Relaxed surfaces of In3AlN4 (Cm)

Miller indices refer to the conventional cell with roughly a = 12.7 Å, b = 3.5 Å, c = 6.0 Å, beta = 117.9°. A slab's termination, or an adsorbate's site, needn't be the most stable one. Unless it was free, the lattice is the bulk crystal's, which may come from another functional.

A (010) slab with S added as an adsorbate (5 Al, 15 In, 20 N and 1 S atoms), relaxed in HSE06+D4 with the first 24 atoms held:
41
Lattice="5.9522 0 0 0.066 11.1359 0 0 0 21.1835" pbc="T T F"
N 3.877 4.849 5.699
N 4.074 10.119 5.904
In 5.798 0.01 6.015
In 5.821 5.543 5.996
N 5.904 7.592 5.954
In 4.067 2.839 6.086
N 0.04 2.056 6.16
Al 4.323 8.384 6.328
In 2.993 5.509 7.541
N 2.8 2.031 7.614
Al 1.001 2.688 7.647
N 1.02 4.622 7.571
In 1.127 8.242 7.598
N 1.074 10.355 7.597
In 3.069 11.003 7.563
N 3.234 7.693 7.704
N 0.172 2.174 9.342
In 3.97 2.671 9.342
N 3.946 4.805 9.342
In 5.983 5.433 9.342
N 5.916 7.607 9.342
Al 4.114 8.277 9.342
N 4.075 10.21 9.342
In 0.097 11.106 9.342
Al 1.025 2.744 10.931
N 2.793 1.981 11.021
N 1.08 4.633 11.009
N 3.221 7.718 10.962
In 3.038 5.549 11.113
In 1.114 8.215 11.092
N 1.064 10.361 11.097
In 3.065 10.958 11.095
Al 4.37 8.316 12.333
N 5.946 2.161 12.521
In 5.786 0.022 12.634
In 3.654 2.912 12.714
N 5.916 7.459 12.678
N 4.124 10.083 12.725
In 5.974 5.365 12.774
N 3.948 4.902 12.903
S 0.972 2.969 13.778

A (010) slab (5 Al, 15 In and 20 N atoms), relaxed in r2SCAN:
40
Lattice="5.9522 0 0 0.066 11.1359 0 0 0 21.1835" pbc="T T F"
N 3.877 4.849 6.949
In 5.821 5.543 7.246
N 5.904 7.592 7.204
N 4.074 10.119 7.154
In 5.798 0.01 7.265
In 4.067 2.839 7.336
N 0.04 2.056 7.41
Al 4.323 8.384 7.578
N 1.02 4.622 8.821
In 2.993 5.509 8.791
In 1.127 8.242 8.848
N 1.074 10.355 8.847
In 3.069 11.003 8.813
N 2.8 2.031 8.864
Al 1.001 2.688 8.897
N 3.234 7.693 8.954
N 0.172 2.174 10.592
In 3.97 2.671 10.592
N 3.946 4.805 10.592
In 5.983 5.433 10.592
N 5.916 7.607 10.592
Al 4.114 8.277 10.592
N 4.075 10.21 10.592
In 0.097 11.106 10.592
N 3.234 7.693 12.229
N 2.8 2.031 12.319
Al 1.001 2.688 12.286
In 1.127 8.242 12.336
N 1.074 10.355 12.337
N 1.02 4.622 12.362
In 2.993 5.509 12.393
In 3.069 11.003 12.37
Al 4.323 8.384 13.606
N 0.04 2.056 13.773
In 4.067 2.839 13.848
In 5.798 0.01 13.919
In 5.821 5.543 13.938
N 5.904 7.592 13.979
N 4.074 10.119 14.029
N 3.877 4.849 14.235

A (010) slab with CO added as an adsorbate (10 Al, 1 C, 30 In, 40 N and 1 O atoms), relaxed in r2SCAN with the first 48 atoms held:
82
Lattice="-11.9044 0 0 5.8862 -11.1359 0 0 0 21.1835" pbc="T T F"
N -8.094 -6.287 5.699
N -2.142 -6.287 5.699
N -7.896 -1.017 5.904
N -1.944 -1.017 5.904
In -0.22 -11.126 6.015
In 5.732 -11.126 6.015
In -6.149 -5.593 5.996
In -0.197 -5.593 5.996
N -6.067 -3.544 5.954
N -0.115 -3.544 5.954
In -1.951 -8.297 6.086
In 4.001 -8.297 6.086
N -5.978 -9.08 6.16
N -0.026 -9.08 6.16
Al -7.647 -2.752 6.328
Al -1.695 -2.752 6.328
In -3.025 -5.627 7.541
In 2.927 -5.627 7.541
N -3.218 -9.105 7.614
N 2.734 -9.105 7.614
Al -5.017 -8.448 7.647
Al 0.935 -8.448 7.647
N -4.998 -6.514 7.571
N 0.954 -6.514 7.571
In -4.892 -2.894 7.598
In 1.061 -2.894 7.598
N -10.896 -0.781 7.597
N -4.944 -0.781 7.597
In -8.902 -0.133 7.563
In -2.949 -0.133 7.563
N -8.736 -3.443 7.704
N -2.784 -3.443 7.704
N -5.846 -8.962 9.342
N 0.106 -8.962 9.342
In -2.049 -8.464 9.342
In 3.904 -8.464 9.342
N -8.024 -6.33 9.342
N -2.072 -6.33 9.342
In -5.987 -5.703 9.342
In -0.035 -5.703 9.342
N -6.055 -3.529 9.342
N -0.103 -3.529 9.342
Al -7.857 -2.859 9.342
Al -1.904 -2.859 9.342
N -7.895 -0.926 9.342
N -1.943 -0.926 9.342
In -11.874 -0.03 9.342
In -5.922 -0.03 9.342
Al 1.029 -8.368 10.915
N 2.741 -9.106 11.003
N -2.789 -3.47 10.978
N -8.751 -3.446 10.958
N -3.219 -9.14 11.089
Al -5.07 -8.453 11.064
N -4.993 -6.517 11.125
N 0.987 -6.48 11.066
In 2.961 -5.623 11.138
In -4.893 -2.891 11.065
In 1.05 -2.883 11.084
N -10.888 -0.767 11.096
N -5.007 -0.768 11.138
In -8.867 -0.178 11.144
In -2.993 -0.138 11.117
In -3.018 -5.65 11.157
Al -1.694 -2.768 12.343
Al -7.689 -2.803 12.354
N -6.097 -9.05 12.518
N 0.147 -8.917 12.547
In -1.964 -8.379 12.592
In 5.702 -11.102 12.659
In 3.811 -8.354 12.737
In -6.173 -5.62 12.698
In -0.148 -5.617 12.678
N -0.119 -3.572 12.72
N -6.074 -3.54 12.726
N -1.947 -1.038 12.74
N -7.927 -1.077 12.813
N -2.064 -6.378 12.963
N -8.117 -6.284 12.988
In -5.974 -0.442 13.07
C 0.872 -9.609 13.425
O 2.016 -9.364 13.853

A (010) slab with CO added as an adsorbate (10 Al, 1 C, 30 In, 40 N and 1 O atoms), relaxed in r2SCAN with the first 48 atoms held:
82
Lattice="-11.9044 0 0 5.8862 -11.1359 0 0 0 21.1835" pbc="T T F"
N -8.094 -6.287 5.699
N -2.142 -6.287 5.699
N -7.896 -1.017 5.904
N -1.944 -1.017 5.904
In -0.22 -11.126 6.015
In 5.732 -11.126 6.015
In -6.149 -5.593 5.996
In -0.197 -5.593 5.996
N -6.067 -3.544 5.954
N -0.115 -3.544 5.954
In -1.951 -8.297 6.086
In 4.001 -8.297 6.086
N -5.978 -9.08 6.16
N -0.026 -9.08 6.16
Al -7.647 -2.752 6.328
Al -1.695 -2.752 6.328
In -3.025 -5.627 7.541
In 2.927 -5.627 7.541
N -3.218 -9.105 7.614
N 2.734 -9.105 7.614
Al -5.017 -8.448 7.647
Al 0.935 -8.448 7.647
N -4.998 -6.514 7.571
N 0.954 -6.514 7.571
In -4.892 -2.894 7.598
In 1.061 -2.894 7.598
N -10.896 -0.781 7.597
N -4.944 -0.781 7.597
In -8.902 -0.133 7.563
In -2.949 -0.133 7.563
N -8.736 -3.443 7.704
N -2.784 -3.443 7.704
N -5.846 -8.962 9.342
N 0.106 -8.962 9.342
In -2.049 -8.464 9.342
In 3.904 -8.464 9.342
N -8.024 -6.33 9.342
N -2.072 -6.33 9.342
In -5.987 -5.703 9.342
In -0.035 -5.703 9.342
N -6.055 -3.529 9.342
N -0.103 -3.529 9.342
Al -7.857 -2.859 9.342
Al -1.904 -2.859 9.342
N -7.895 -0.926 9.342
N -1.943 -0.926 9.342
In -11.874 -0.03 9.342
In -5.922 -0.03 9.342
In 2.795 -5.545 10.924
N -8.759 -3.437 10.942
Al 0.91 -8.463 11.023
Al -5.011 -8.431 11.049
N -2.798 -3.416 10.982
N -3.209 -9.097 11.111
N 2.713 -9.108 11.05
N -4.963 -6.499 11.129
N 0.944 -6.544 11.075
In -4.929 -2.899 11.101
In 1.034 -2.853 11.103
N -4.961 -0.789 11.085
N -10.9 -0.726 11.105
In -2.972 -0.162 11.116
In -2.904 -5.599 11.203
In -8.876 -0.155 11.156
Al -1.699 -2.742 12.363
N -0.004 -9.152 12.51
N -6.064 -8.989 12.538
In -1.874 -8.25 12.604
In 3.88 -8.335 12.601
Al -7.832 -2.94 12.59
In 5.711 -11.084 12.67
In -6.086 -5.577 12.683
N -6.095 -3.558 12.729
N -0.129 -3.519 12.716
In -6.163 -0.065 12.678
N -7.933 -1.115 12.809
N -1.955 -0.992 12.786
In 0.147 -5.571 12.919
N -1.904 -6.237 12.983
N -8.209 -6.24 13.052
C 2.747 -5.364 13.515
O -8.84 -4.145 13.698

A (010) slab with CO added as an adsorbate (10 Al, 1 C, 30 In, 40 N and 1 O atoms), relaxed in r2SCAN with the first 48 atoms held:
82
Lattice="-11.9044 0 0 5.8862 -11.1359 0 0 0 21.1835" pbc="T T F"
N -8.094 -6.287 5.699
N -2.142 -6.287 5.699
N -7.896 -1.017 5.904
N -1.944 -1.017 5.904
In -0.22 -11.126 6.015
In 5.732 -11.126 6.015
In -6.149 -5.593 5.996
In -0.197 -5.593 5.996
N -6.067 -3.544 5.954
N -0.115 -3.544 5.954
In -1.951 -8.297 6.086
In 4.001 -8.297 6.086
N -5.978 -9.08 6.16
N -0.026 -9.08 6.16
Al -7.647 -2.752 6.328
Al -1.695 -2.752 6.328
In -3.025 -5.627 7.541
In 2.927 -5.627 7.541
N -3.218 -9.105 7.614
N 2.734 -9.105 7.614
Al -5.017 -8.448 7.647
Al 0.935 -8.448 7.647
N -4.998 -6.514 7.571
N 0.954 -6.514 7.571
In -4.892 -2.894 7.598
In 1.061 -2.894 7.598
N -10.896 -0.781 7.597
N -4.944 -0.781 7.597
In -8.902 -0.133 7.563
In -2.949 -0.133 7.563
N -8.736 -3.443 7.704
N -2.784 -3.443 7.704
N -5.846 -8.962 9.342
N 0.106 -8.962 9.342
In -2.049 -8.464 9.342
In 3.904 -8.464 9.342
N -8.024 -6.33 9.342
N -2.072 -6.33 9.342
In -5.987 -5.703 9.342
In -0.035 -5.703 9.342
N -6.055 -3.529 9.342
N -0.103 -3.529 9.342
Al -7.857 -2.859 9.342
Al -1.904 -2.859 9.342
N -7.895 -0.926 9.342
N -1.943 -0.926 9.342
In -11.874 -0.03 9.342
In -5.922 -0.03 9.342
N -2.802 -3.457 10.907
In -4.8 -2.78 10.87
Al -5.01 -8.468 11.02
Al 0.939 -8.427 11.037
N -8.712 -3.438 11.022
N -3.218 -9.15 11.055
N 2.739 -9.079 11.074
N -4.997 -6.542 11.086
N 0.983 -6.486 11.134
In -3.04 -5.635 11.124
N -10.914 -0.801 11.109
N -4.92 -0.713 11.065
In -8.913 -0.174 11.135
In -2.913 -0.106 11.128
In -8.909 -5.625 11.18
In 0.94 -2.915 11.172
Al -7.606 -2.748 12.348
N -5.975 -9.088 12.528
N -0.01 -9.07 12.529
In -1.956 -8.335 12.579
In 3.998 -8.287 12.597
Al -2.043 -2.849 12.571
In -0.185 -11.111 12.674
In -0.242 -5.596 12.698
N -5.887 -3.34 12.719
In -0.208 -0.025 12.683
N -0.325 -3.546 12.761
N -7.844 -1.033 12.789
N -2.014 -1.018 12.815
N -7.931 -6.255 12.984
N -2.174 -6.341 12.955
In -5.851 -5.948 13.006
C -4.912 -3.958 13.376
O -3.724 -3.536 13.517

A (010) slab with CO added as an adsorbate (10 Al, 1 C, 30 In, 40 N and 1 O atoms), relaxed in r2SCAN with the first 48 atoms held:
82
Lattice="-11.9044 0 0 5.8862 -11.1359 0 0 0 21.1835" pbc="T T F"
N -8.094 -6.287 5.699
N -2.142 -6.287 5.699
N -7.896 -1.017 5.904
N -1.944 -1.017 5.904
In -0.22 -11.126 6.015
In 5.732 -11.126 6.015
In -6.149 -5.593 5.996
In -0.197 -5.593 5.996
N -6.067 -3.544 5.954
N -0.115 -3.544 5.954
In -1.951 -8.297 6.086
In 4.001 -8.297 6.086
N -5.978 -9.08 6.16
N -0.026 -9.08 6.16
Al -7.647 -2.752 6.328
Al -1.695 -2.752 6.328
In -3.025 -5.627 7.541
In 2.927 -5.627 7.541
N -3.218 -9.105 7.614
N 2.734 -9.105 7.614
Al -5.017 -8.448 7.647
Al 0.935 -8.448 7.647
N -4.998 -6.514 7.571
N 0.954 -6.514 7.571
In -4.892 -2.894 7.598
In 1.061 -2.894 7.598
N -10.896 -0.781 7.597
N -4.944 -0.781 7.597
In -8.902 -0.133 7.563
In -2.949 -0.133 7.563
N -8.736 -3.443 7.704
N -2.784 -3.443 7.704
N -5.846 -8.962 9.342
N 0.106 -8.962 9.342
In -2.049 -8.464 9.342
In 3.904 -8.464 9.342
N -8.024 -6.33 9.342
N -2.072 -6.33 9.342
In -5.987 -5.703 9.342
In -0.035 -5.703 9.342
N -6.055 -3.529 9.342
N -0.103 -3.529 9.342
Al -7.857 -2.859 9.342
Al -1.904 -2.859 9.342
N -7.895 -0.926 9.342
N -1.943 -0.926 9.342
In -11.874 -0.03 9.342
In -5.922 -0.03 9.342
Al -5.019 -8.451 11.037
Al 0.936 -8.449 11.034
N -8.736 -3.437 10.983
N -2.786 -3.44 10.968
N -3.217 -9.102 11.073
N 2.732 -9.111 11.069
N -4.998 -6.517 11.112
N 0.958 -6.518 11.106
In -3.028 -5.617 11.131
In 2.927 -5.62 11.139
In -4.889 -2.893 11.077
In 1.044 -2.889 11.095
N -10.894 -0.777 11.086
N -4.945 -0.778 11.09
In -8.901 -0.134 11.122
In -2.944 -0.145 11.124
Al -7.638 -2.751 12.356
N -5.98 -9.085 12.522
N -0.033 -9.065 12.524
Al -1.77 -2.811 12.451
In -1.96 -8.284 12.6
In 4 -8.301 12.593
In -0.222 -11.113 12.665
In 5.722 -11.135 12.663
In -6.156 -5.597 12.679
In -0.181 -5.595 12.679
N -6.053 -3.544 12.737
N -0.121 -3.546 12.729
N -7.89 -1.017 12.781
N -1.946 -1.028 12.784
N -8.098 -6.289 12.981
N -2.142 -6.265 12.987
C -2.777 -3.623 14.184
O -3.148 -3.865 15.217

A (010) slab with CO added as an adsorbate (10 Al, 1 C, 30 In, 40 N and 1 O atoms), relaxed in r2SCAN with the first 48 atoms held:
82
Lattice="-11.9044 0 0 5.8862 -11.1359 0 0 0 21.1835" pbc="T T F"
N -8.094 -6.287 5.699
N -2.142 -6.287 5.699
N -7.896 -1.017 5.904
N -1.944 -1.017 5.904
In -0.22 -11.126 6.015
In 5.732 -11.126 6.015
In -6.149 -5.593 5.996
In -0.197 -5.593 5.996
N -6.067 -3.544 5.954
N -0.115 -3.544 5.954
In -1.951 -8.297 6.086
In 4.001 -8.297 6.086
N -5.978 -9.08 6.16
N -0.026 -9.08 6.16
Al -7.647 -2.752 6.328
Al -1.695 -2.752 6.328
In -3.025 -5.627 7.541
In 2.927 -5.627 7.541
N -3.218 -9.105 7.614
N 2.734 -9.105 7.614
Al -5.017 -8.448 7.647
Al 0.935 -8.448 7.647
N -4.998 -6.514 7.571
N 0.954 -6.514 7.571
In -4.892 -2.894 7.598
In 1.061 -2.894 7.598
N -10.896 -0.781 7.597
N -4.944 -0.781 7.597
In -8.902 -0.133 7.563
In -2.949 -0.133 7.563
N -8.736 -3.443 7.704
N -2.784 -3.443 7.704
N -5.846 -8.962 9.342
N 0.106 -8.962 9.342
In -2.049 -8.464 9.342
In 3.904 -8.464 9.342
N -8.024 -6.33 9.342
N -2.072 -6.33 9.342
In -5.987 -5.703 9.342
In -0.035 -5.703 9.342
N -6.055 -3.529 9.342
N -0.103 -3.529 9.342
Al -7.857 -2.859 9.342
Al -1.904 -2.859 9.342
N -7.895 -0.926 9.342
N -1.943 -0.926 9.342
In -11.874 -0.03 9.342
In -5.922 -0.03 9.342
Al -5.027 -8.46 11.043
Al 0.925 -8.453 11.041
N -8.762 -3.431 10.976
N -2.795 -3.444 10.958
N -3.223 -9.095 11.07
N 2.725 -9.089 11.064
N -5.017 -6.521 11.12
N 0.962 -6.512 11.106
In -3.044 -5.66 11.124
In 2.931 -5.612 11.135
In -4.905 -2.888 11.075
In 1.019 -2.883 11.096
N -10.92 -0.777 11.095
N -4.893 -0.767 11.108
In -8.916 -0.128 11.145
In -2.911 -0.115 11.111
Al -7.666 -2.736 12.348
N -6.013 -9.131 12.485
N -0.023 -9.082 12.531
Al -1.867 -3.07 12.521
In -0.399 -0.04 12.528
In -1.942 -8.302 12.598
In 4.007 -8.277 12.59
In -6.162 -5.578 12.692
In -0.156 -5.622 12.699
N -6.086 -3.532 12.714
N -0.152 -3.541 12.74
In -6.054 -0.009 12.75
N -7.875 -1.001 12.761
N -8.108 -6.271 12.987
N -2.125 -6.27 12.962
N -3.01 -2.598 13.885
C -3.835 -1.792 14.161
O -4.635 -0.953 14.453

A (010) slab (10 Al, 30 In and 40 N atoms), relaxed in r2SCAN with the first 48 atoms held:
80
Lattice="-11.9044 0 0 5.8862 -11.1359 0 0 0 21.1835" pbc="T T F"
N -8.094 -6.287 5.699
N -2.142 -6.287 5.699
N -7.896 -1.017 5.904
N -1.944 -1.017 5.904
In -0.22 -11.126 6.015
In 5.732 -11.126 6.015
In -6.149 -5.593 5.996
In -0.197 -5.593 5.996
N -6.067 -3.544 5.954
N -0.115 -3.544 5.954
In -1.951 -8.297 6.086
In 4.001 -8.297 6.086
N -5.978 -9.08 6.16
N -0.026 -9.08 6.16
Al -7.647 -2.752 6.328
Al -1.695 -2.752 6.328
In -3.025 -5.627 7.541
In 2.927 -5.627 7.541
N -3.218 -9.105 7.614
N 2.734 -9.105 7.614
Al -5.017 -8.448 7.647
Al 0.935 -8.448 7.647
N -4.998 -6.514 7.571
N 0.954 -6.514 7.571
In -4.892 -2.894 7.598
In 1.061 -2.894 7.598
N -10.896 -0.781 7.597
N -4.944 -0.781 7.597
In -8.902 -0.133 7.563
In -2.949 -0.133 7.563
N -8.736 -3.443 7.704
N -2.784 -3.443 7.704
N -5.846 -8.962 9.342
N 0.106 -8.962 9.342
In -2.049 -8.464 9.342
In 3.904 -8.464 9.342
N -8.024 -6.33 9.342
N -2.072 -6.33 9.342
In -5.987 -5.703 9.342
In -0.035 -5.703 9.342
N -6.055 -3.529 9.342
N -0.103 -3.529 9.342
Al -7.857 -2.859 9.342
Al -1.904 -2.859 9.342
N -7.895 -0.926 9.342
N -1.943 -0.926 9.342
In -11.874 -0.03 9.342
In -5.922 -0.03 9.342
Al -5.017 -8.449 11.036
Al 0.935 -8.449 11.036
N -8.736 -3.444 10.978
N -2.784 -3.443 10.979
N -3.219 -9.106 11.069
N 2.734 -9.105 11.07
N -4.999 -6.515 11.112
N 0.953 -6.515 11.112
In -3.025 -5.628 11.143
In 2.927 -5.628 11.143
In -4.892 -2.897 11.086
In 1.061 -2.894 11.086
N -10.896 -0.782 11.087
N -4.943 -0.784 11.086
In -8.902 -0.133 11.121
In -2.949 -0.135 11.12
Al -7.647 -2.754 12.356
Al -1.695 -2.753 12.356
N -5.977 -9.081 12.524
N -0.029 -9.083 12.521
In -1.952 -8.298 12.598
In 4.003 -8.298 12.598
In -0.221 -11.129 12.666
In 5.731 -11.127 12.669
In -6.15 -5.594 12.688
In -0.197 -5.595 12.688
N -6.066 -3.545 12.731
N -0.114 -3.545 12.729
N -7.897 -1.02 12.778
N -1.945 -1.018 12.78
N -8.095 -6.288 12.985
N -2.141 -6.288 12.985
